Relaxed surfaces of OLiLaTe (P4/nmm)

Miller indices refer to the conventional cell with roughly a = 4.2 Å, c = 9.5 Å. A slab's termination, or an adsorbate's site, needn't be the most stable one. Unless it was free, the lattice is the bulk crystal's, which may come from another functional.

A (001) slab (8 La, 8 Li, 8 O and 8 Te atoms), relaxed in r2SCAN+rVV10:
32
Lattice="4.2157 0 0 0 8.4314 0 0 0 34.8717" pbc="T T F"
Li 3.16 0.664 8.311
Li 3.16 5.637 8.309
Te 1.052 7.366 8.773
Te 3.16 3.151 9.553
La 1.052 1.107 11.452
La 1.052 5.196 11.452
O 1.052 7.368 12.548
O 3.16 1.029 12.58
O 3.16 5.275 12.579
O 1.052 3.151 12.688
La 3.16 7.367 13.733
La 3.16 3.152 13.783
Te 1.052 1.035 15.666
Te 1.052 5.268 15.658
Li 3.16 1.04 17.413
Li 1.052 3.156 17.401
Li 3.16 5.265 17.402
Li 1.052 7.363 17.412
Te 3.16 3.161 19.147
Te 3.16 7.359 19.156
La 1.052 1.045 21.031
La 1.052 5.26 21.081
O 3.16 1.045 22.126
O 1.052 3.167 22.234
O 1.052 7.353 22.235
O 3.16 5.26 22.265
La 3.16 3.089 23.362
La 3.16 7.431 23.361
Te 1.052 1.045 25.26
Te 3.16 5.26 26.04
Li 1.052 3.531 26.504
Li 1.052 6.989 26.503

A (102) slab (8 La, 8 Li, 8 O and 8 Te atoms), relaxed in r2SCAN+rVV10:
32
Lattice="4.2157 0 0 0 12.7888 0 0 0 26.7342" pbc="T T F"
Li 3.162 5.66 7.769
O 3.162 12.01 8.033
Te 3.162 2.918 8.129
La 1.054 0.138 8.661
Te 1.054 7.101 8.768
La 3.162 9.859 8.841
Li 1.054 4.233 9.2
O 1.054 10.705 9.53
Li 3.162 2.927 10.826
O 3.162 9.345 11.115
Te 3.162 0.228 11.46
La 3.162 7.057 11.8
La 1.054 10.206 11.906
Te 1.054 4.262 12.027
Li 1.054 1.577 12.551
O 1.054 7.924 12.596
O 3.162 6.536 14.139
Li 3.162 0.095 14.183
Te 3.162 10.198 14.707
La 3.162 4.255 14.828
La 1.054 7.403 14.934
Te 1.054 1.443 15.274
O 1.054 5.115 15.619
Li 1.054 11.533 15.909
O 3.162 3.756 17.204
Li 3.162 10.227 17.534
La 1.054 4.601 17.893
Te 3.162 7.359 17.966
La 3.162 1.533 18.073
Te 1.054 11.542 18.606
O 1.054 2.451 18.701
Li 1.054 8.8 18.965

A (001) slab (12 La, 12 Li, 12 O and 12 Te atoms), relaxed in r2SCAN+rVV10 with the first 20 atoms held:
48
Lattice="4.2157 0 0 0 8.4314 0 0 0 44.4875" pbc="T T F"
Li 3.162 1.054 17.436
Li 1.054 3.162 17.436
Li 3.162 5.27 17.436
Li 1.054 7.377 17.436
Te 3.162 3.162 19.182
Te 3.162 7.377 19.182
La 1.054 1.054 21.09
La 1.054 5.27 21.09
O 3.162 1.054 22.244
O 1.054 3.162 22.244
O 3.162 5.27 22.244
O 1.054 7.377 22.244
La 3.162 3.162 23.397
La 3.162 7.377 23.397
Te 1.054 1.054 25.306
Te 1.054 5.27 25.306
Li 3.162 1.054 27.052
Li 1.054 3.162 27.052
Li 3.162 5.27 27.052
Li 1.054 7.377 27.052
Li 3.157 0.674 8.336
Li 3.157 5.648 8.334
Te 1.049 7.377 8.798
Te 3.159 3.162 9.577
La 1.052 1.118 11.477
La 1.052 5.206 11.476
O 3.161 1.039 12.604
O 3.161 5.285 12.604
O 1.053 7.378 12.574
O 1.053 3.162 12.713
La 3.161 3.162 13.808
La 3.16 7.378 13.758
Te 1.054 1.048 15.69
Te 1.054 5.276 15.69
Te 3.161 3.168 28.798
Te 3.161 7.371 28.798
La 1.053 1.054 30.679
La 1.052 5.269 30.729
O 3.161 1.054 31.775
O 1.053 3.177 31.883
O 3.161 5.27 31.914
O 1.053 7.362 31.883
La 3.16 3.098 33.011
La 3.16 7.441 33.011
Te 1.051 1.053 34.91
Te 3.157 5.269 35.689
Li 1.049 3.54 36.153
Li 1.049 6.998 36.152
